Relaxed structures: P21/c SrNb2O6(010) on F-43m YNiSb(110)

1 cell of SrNb2O6(010) on 3 of YNiSb(110), with [100] along [1-1-2]; the film is strained by +0.6% and −0.7% in the plane and +0.1% along its normal. The learned potential PET-MAD placed the film on the substrate, for up to three pairs of terminations. DFT then relaxed up to 6 Å on each side of the interface, with the rest of the substrate held and the rest of the film rigid, and the same atoms of each slab alone.

The interface (28 Nb, 30 Ni, 84 O, 30 Sb, 14 Sr and 30 Y atoms), relaxed in r2SCAN+rVV10:
216
Lattice="4.4633 6.312 0 -8.9265 6.312 0 0 0 56" pbc="T T F"
Y -2.234 3.201 7.449
Y 2.229 3.201 7.449
Sb -6.695 6.377 7.388
Sb -2.231 6.377 7.388
Sb 2.232 6.377 7.388
Y -2.234 9.513 7.449
Ni -0.003 1.512 7.64
Ni -4.467 7.824 7.64
Ni -0.003 7.824 7.64
Sb -4.465 3.168 9.675
Sb -0.002 3.168 9.675
Ni -2.232 4.711 9.692
Ni 2.231 4.711 9.692
Y -4.463 6.306 9.698
Y 0.001 6.306 9.698
Sb -4.465 9.48 9.675
Ni -2.232 11.023 9.692
Y -4.463 12.618 9.698
Ni 0 1.578 11.924
Y -2.232 3.156 11.924
Y 2.232 3.156 11.924
Sb -6.695 6.312 11.924
Sb -2.232 6.312 11.924
Sb 2.232 6.312 11.924
Ni -4.463 7.89 11.924
Ni 0 7.89 11.924
Y -2.232 9.468 11.924
Y 0 0 14.156
Sb -4.463 3.156 14.156
Sb 0 3.156 14.156
Ni -6.695 4.734 14.156
Ni -2.232 4.734 14.156
Ni 2.232 4.734 14.156
Y -4.463 6.312 14.156
Y 0 6.312 14.156
Sb -4.463 9.468 14.156
Ni 0 1.578 16.388
Y -2.232 3.156 16.388
Y 2.232 3.156 16.388
Sb -6.695 6.312 16.388
Sb -2.232 6.312 16.388
Sb 2.232 6.312 16.388
Ni -4.463 7.89 16.388
Ni 0 7.89 16.388
Y -2.232 9.468 16.388
Y 0 0 18.619
Sb -4.463 3.156 18.619
Sb 0 3.156 18.619
Ni -6.695 4.734 18.619
Ni -2.232 4.734 18.619
Ni 2.232 4.734 18.619
Y -4.463 6.312 18.619
Y 0 6.312 18.619
Sb -4.463 9.468 18.619
Ni 0 1.578 20.851
Y -2.232 3.156 20.851
Y 2.232 3.156 20.851
Sb -6.695 6.312 20.851
Sb -2.232 6.312 20.851
Sb 2.232 6.312 20.851
Ni -4.463 7.89 20.851
Ni 0 7.89 20.851
Y -2.232 9.468 20.851
Sb -4.46 9.458 23.049
Sb 0.011 3.145 23.077
Ni -2.238 4.741 23.069
Ni 2.245 4.744 23.059
Y -8.907 6.307 23.099
Y -4.48 6.298 23.106
Y -0.006 6.3 23.085
Sb -0.016 9.458 23.062
Ni -2.236 11.043 23.062
Ni 0.02 1.543 25.317
Y -2.236 3.14 25.275
Sb -2.253 6.289 25.348
Sb 2.247 6.339 25.316
Ni -4.464 7.814 25.31
Ni -0.031 7.882 25.26
Y -6.624 9.457 25.268
Y -2.298 9.452 25.281
Sb -6.711 6.352 25.411
Sb 0.128 3.213 27.389
Sb -4.532 3.272 27.354
Ni 2.27 4.735 27.387
Ni -2.242 11.052 27.388
Ni -2.192 4.617 27.469
Y 0.003 6.321 27.523
Sb -4.479 9.59 27.649
Y -4.37 6.311 27.727
Y -0.171 0.156 27.757
O -1.831 4.14 29.411
O 0.305 6.879 29.538
O -1.226 0.987 29.64
O -4.186 5.962 29.953
O -2.246 8.465 30.227
Nb -0.315 2.814 30.381
O 0.887 4.308 30.521
Sr -6.4 4.645 30.459
Nb 2 6.008 30.471
O -4.223 3.222 30.738
Nb -2.886 4.804 30.79
Nb -0.696 7.854 30.898
Sr -4.653 8.279 30.961
O 0.813 1.674 31.352
O 3.404 5.162 31.39
O -1.617 6.085 31.436
O -1.505 3.294 31.755
O 1.165 6.862 31.902
O -5.985 6.457 32.214
O -3.407 10.062 32.254
O -3.654 4.783 32.74
O -6.099 9.241 32.735
O -1 8.396 32.838
Nb -7.276 7.867 33.218
Sr -0.146 5.033 33.256
O -3.67 7.526 33.296
Nb -5.056 11.005 33.281
Sr -3.031 2.382 33.643
O -8.527 6.238 33.631
Nb -4.887 5.825 33.692
Nb -2.601 9.009 33.667
O 0.483 2.673 34.212
O -6.014 4.438 34.244
O 2.297 5.216 34.209
O -6.168 7.217 34.676
O -4.202 9.974 34.687
O -1.68 4.067 35.031
O 0.249 6.804 35.038
O -1.57 1.298 35.475
O -3.942 5.84 35.49
O -2.161 8.384 35.523
Nb -0.419 2.644 36.057
O -4.002 3.033 36.093
Sr -7.522 5.518 36.066
Nb 1.869 5.856 36.099
O 0.815 4.349 36.43
Nb -0.588 7.836 36.426
Nb -2.761 4.736 36.468
Sr -4.582 8.168 36.455
O 0.766 1.537 37.031
O 3.445 5.302 36.998
O -1.608 6.078 37.052
O -1.502 3.309 37.492
O 1.036 6.885 37.489
O -5.964 6.466 37.827
O -3.427 10.041 37.833
O -3.702 4.695 38.285
O -1.016 8.462 38.32
O -6.073 9.236 38.266
Nb -7.223 7.893 38.85
Sr -0.122 5.016 38.864
O -3.643 7.5 38.888
Nb -5.051 10.992 38.893
O -8.461 6.185 39.226
Nb -2.594 9.006 39.22
Sr -3.06 2.367 39.254
Nb -4.887 5.796 39.265
O 0.522 2.684 39.831
O -6.036 4.455 39.848
O 2.301 5.228 39.797
O -6.141 7.222 40.286
O -4.216 9.957 40.28
O -1.68 4.067 40.624
O 0.249 6.804 40.63
O -1.57 1.298 41.068
O -3.942 5.84 41.082
O -2.161 8.384 41.115
Nb -0.419 2.644 41.649
O -4.002 3.033 41.685
Sr -7.522 5.518 41.659
Nb 1.869 5.856 41.692
O 0.815 4.349 42.023
Nb -0.588 7.836 42.018
Sr -4.582 8.168 42.048
Nb -2.761 4.736 42.061
O 0.766 1.537 42.623
O 3.445 5.302 42.59
O -1.608 6.078 42.645
O -1.502 3.309 43.085
O 1.036 6.885 43.081
O -5.93 6.49 43.444
O -3.436 9.988 43.445
O -3.709 4.693 43.884
O -1.014 8.477 43.908
O -6.125 9.272 43.874
Nb -7.259 7.877 44.44
Sr -0.05 4.979 44.498
Nb -5.083 10.975 44.474
O -3.645 7.497 44.708
Sr -2.891 2.259 44.823
O -8.443 6.163 44.774
Nb -4.847 5.797 44.893
Nb -2.529 9.05 44.868
O 0.388 2.569 45.378
O -6.097 4.481 45.406
O 2.344 5.357 45.371
O -6.202 7.242 45.9
O -4.271 9.99 45.897
O -1.859 4.21 46.074
O 0.109 6.973 46.079
O -1.542 1.286 46.811
O -4.189 5.748 46.818
O -2.185 8.583 46.822
Sr -7.675 5.617 47.125
O 0.815 4.346 47.265
Nb -0.205 2.672 47.382
Nb 2.039 5.863 47.379
Sr -4.518 8.106 47.369
Nb -2.707 4.625 47.603
Nb -0.546 7.687 47.595
O -4.117 3.108 47.712
O 3.466 5.117 48.148
O 0.98 1.587 48.157
O -1.928 6.298 48.233
O -1.485 3.478 48.596
O 0.861 6.795 48.605

The strained slab of P21/c SrNb2O6(010) alone (28 Nb, 84 O and 14 Sr atoms), relaxed in r2SCAN+rVV10:
126
Lattice="4.4633 6.312 0 -8.9265 6.312 0 0 0 33.6" pbc="T T F"
O -1.759 3.923 7.227
O 0.326 6.842 7.232
O -1.385 1.15 7.588
O -4.151 5.803 7.758
O -2.22 8.524 7.763
O 0.893 4.244 8.098
Nb 1.897 6.112 8.234
Nb -0.424 2.832 8.258
Sr -6.254 4.597 8.356
O -4.175 3.124 8.463
Nb -2.91 4.69 8.504
Nb -0.748 7.738 8.502
Sr -4.51 8.097 8.767
O 3.312 5.167 9.139
O -1.637 6.073 9.132
O 0.797 1.646 9.164
O -1.409 3.309 9.72
O 1.101 6.838 9.705
O -5.97 6.435 9.964
O -3.418 10.032 9.966
O -3.685 4.765 10.455
O -1.077 8.415 10.473
O -6.057 9.19 10.455
Nb -7.28 7.871 10.95
Nb -5.074 11.005 10.985
Sr -0.172 5.06 11.072
O -3.66 7.494 11.056
Sr -3.107 2.393 11.408
O -8.528 6.214 11.371
Nb -2.603 9.015 11.419
Nb -4.885 5.825 11.462
O 0.517 2.672 11.989
O -6 4.405 11.992
O 2.294 5.197 11.961
O -6.157 7.177 12.425
O -4.203 9.961 12.411
O -1.681 4.055 12.785
O 0.248 6.792 12.792
O -1.571 1.286 13.229
O -3.943 5.828 13.244
O -2.163 8.372 13.277
Nb -0.42 2.632 13.811
O -4.004 3.021 13.847
Sr -7.524 5.506 13.82
Nb 1.868 5.844 13.853
O 0.814 4.337 14.185
Nb -2.763 4.724 14.223
Nb -0.589 7.824 14.18
Sr -4.584 8.156 14.21
O 0.765 1.525 14.785
O 3.443 5.29 14.752
O -1.609 6.066 14.807
O -1.503 3.297 15.247
O 1.035 6.873 15.243
O -5.965 6.454 15.582
O -3.429 10.029 15.587
O -3.704 4.683 16.039
O -6.074 9.224 16.02
O -1.017 8.45 16.075
Sr -0.123 5.004 16.618
O -3.644 7.488 16.642
Nb -7.224 7.881 16.604
Nb -5.052 10.98 16.648
Sr -3.061 2.355 17.009
Nb -4.888 5.784 17.019
O -8.463 6.173 16.98
Nb -2.595 8.994 16.974
O 0.52 2.672 17.585
O -6.037 4.442 17.602
O 2.3 5.216 17.552
O -6.142 7.21 18.041
O -4.218 9.945 18.035
O -1.681 4.055 18.378
O 0.248 6.792 18.384
O -1.571 1.286 18.822
O -3.943 5.828 18.836
O -2.163 8.372 18.87
Nb -0.42 2.632 19.404
O -4.004 3.021 19.44
Sr -7.524 5.506 19.413
Nb 1.868 5.844 19.446
O 0.814 4.337 19.777
Nb -2.763 4.724 19.815
Nb -0.589 7.824 19.772
Sr -4.584 8.156 19.802
O 3.443 5.29 20.345
O 0.765 1.525 20.377
O -1.609 6.066 20.399
O -1.503 3.297 20.839
O 1.035 6.873 20.835
O -5.932 6.479 21.198
O -3.437 9.976 21.199
O -3.71 4.681 21.638
O -6.127 9.26 21.628
O -1.016 8.465 21.662
Nb -7.26 7.865 22.194
Nb -5.085 10.963 22.228
Sr -0.051 4.967 22.252
O -8.444 6.151 22.528
O -3.646 7.485 22.462
Sr -2.892 2.247 22.578
Nb -4.849 5.785 22.647
Nb -2.531 9.039 22.622
O 0.386 2.557 23.132
O 2.342 5.345 23.125
O -6.098 4.469 23.16
O -6.203 7.23 23.654
O -4.272 9.978 23.651
O -1.861 4.198 23.828
O 0.108 6.961 23.833
O -1.543 1.274 24.565
O -4.19 5.736 24.573
O -2.186 8.571 24.577
Sr -7.676 5.605 24.879
O 0.814 4.334 25.02
Nb -0.206 2.66 25.136
Nb 2.037 5.851 25.134
Sr -4.519 8.094 25.123
Nb -0.547 7.675 25.349
Nb -2.709 4.613 25.358
O -4.119 3.096 25.467
O 0.978 1.575 25.911
O 3.464 5.105 25.902
O -1.93 6.286 25.987
O -1.486 3.466 26.35
O 0.859 6.783 26.36
